Relaxed crystal structures

Cu3Sc2AlO6 (C2/m), relaxed in r2SCAN:
{"group": "C2/m", "cell": {"a": 5.362, "b": 9.294, "c": 5.932, "beta": 107.7}, "sites": [["Al", "2a", 0, 0, 0], ["Sc", "4g", 0, 0.3333, 0], ["Cu", "2d", 0, 0.5, 0.5], ["Cu", "4h", 0, 0.1534, 0.5], ["O", "4i", 0.3672, 0, 0.1765], ["O", "8j", 0.9057, 0.1536, 0.1761]]}

Cu3Sc2AlO6 (P63/mcm), relaxed in r2SCAN:
{"group": "P6_3/mcm", "cell": {"a": 5.365, "c": 11.313}, "sites": [["Al", "2b", 0, 0, 0], ["Sc", "4d", "1/3", "2/3", 0], ["Cu", "6g", 0.3093, 0, 0.25], ["O", "12k", 0.3075, 0, 0.088]]}

Cu3Sc2AlO6 (P6322), relaxed in r2SCAN:
{"group": "P6_322", "cell": {"a": 5.364, "c": 11.293}, "sites": [["Al", "2c", "1/3", "2/3", 0.25], ["Sc", "2b", 0, 0, 0.25], ["Sc", "2d", "1/3", "2/3", 0.75], ["Cu", "6g", 0.651, 0, 0], ["O", "12i", 0.3332, 0.3593, 0.1618]]}

Cu3Sc2AlO6 (P-3m1), relaxed in r2SCAN:
{"group": "P-3m1", "cell": {"a": 3.093, "c": 17.078}, "sites": [["Al", "1a", 0, 0, 0], ["Sc", "2d", "1/3", "2/3", 0.6696], ["Cu", "2d", "1/3", "2/3", 0.1608], ["Cu", "1b", 0, 0, 0.5], ["O", "2d", "1/3", "2/3", 0.0526], ["O", "2d", "1/3", "2/3", 0.2677], ["O", "2c", 0, 0, 0.393]]}

Cu3Sc2GaO6 (P6322), relaxed in r2SCAN:
{"group": "P6_322", "cell": {"a": 5.433, "c": 11.368}, "sites": [["Ga", "2c", "1/3", "2/3", 0.25], ["Sc", "2b", 0, 0, 0.25], ["Sc", "2d", "1/3", "2/3", 0.75], ["Cu", "6g", 0.6558, 0, 0], ["O", "12i", 0.3333, 0.3491, 0.1608]]}

K2TlSc3O6 (C2/m), relaxed in HSEsol:
{"group": "C2/m", "cell": {"a": 5.552, "b": 9.614, "c": 6.407, "beta": 106.8}, "sites": [["Tl", "2a", 0, 0, 0], ["K", "4g", 0, 0.3333, 0], ["Sc", "2d", 0, 0.5, 0.5], ["Sc", "4h", 0, 0.1665, 0.5], ["O", "4i", 0.7738, 0, 0.3281], ["O", "8j", 0.2766, 0.1678, 0.3268]]}

Cu3Sc2AlO6 (R-3c), relaxed in r2SCAN:
{"group": "R-3c", "cell": {"a": 5.363, "c": 33.886}, "sites": [["Al", "6b", 0, 0, 0], ["Sc", "12c", 0, 0, 0.3315], ["Cu", "18e", 0.646, 0, 0.25], ["O", "36f", 0.3047, -0.005, 0.0294]]}
